Tetragonal NaAg5Po2F2 from first principles

NaAg5Po2F2 was modelled from Na3PoF (Pm-3m; itself a constructed crystal) by replacing 83.3% of the Na by Ag in an ordered pattern.

r2SCAN: meta-GGA DFT (our DFT code), gave the structure
PBEsol: plane-wave DFT (VASP), relaxed for itself
PBEsol+SOC: plane-wave DFT (our DFT code), at the r2SCAN geometry

Computing times, on virtual CPUs of a shared Intel Xeon server
Method | k-points | One run
r2SCAN (our DFT code) | 7×7×7 | 3 min on 1 CPU
r2SCAN (VASP) | 7×7×7 | not given
PBEsol (VASP) | 7×7×7 | not given
PBEsol+SOC (our DFT code) | 7×7×7 | 2.1 min on 4 CPUs
HLE17 (VASP) | 7×7×7 | not given
HSE06 (VASP) | 6×6×6 | not given
HISS (our DFT code) | 4×4×4 | 1.7 min on 6 CPUs
One run is the wall time to compute the 10-atom cell from scratch, at fixed geometry with those k-points, plus any analysis of its bands, orbitals and charges, which differs between methods. HSE06 (VASP) takes its exact exchange from every second k-point along each axis.

Spin-orbit coupling splits the 6p bands of Po by 2 eV or more, so the gaps, masses and densities of states of a method without it are rough. The density of states is a broadened average over interpolated bands, and can be 20% or more from the value at the Fermi level itself.

{"space_group": "I4/mmm (No. 139)", "abc_angstrom": [6.727, 6.727, 9.07], "angles": [90, 90, 90], "sites": [["F", "4e", 0, 0, 0.2694], ["Ag", "8f", 0.25, 0.25, 0.25], ["Ag", "2a", 0, 0, 0], ["Na", "2b", 0, 0, 0.5], ["Po", "4c", 0, 0.5, 0]]}

Method | Formation energy (eV/atom) | Volume per atom (Å³) | Density of states within 0.4 eV of E_F (states/eV per atom)
r2SCAN | −0.602 | 20.52 | 0.12
PBEsol | −0.431 | 19.66 | 0.17
PBEsol+SOC | n/a | n/a | 0.19

It has no band gap in r2SCAN. It has none in HSE06 either.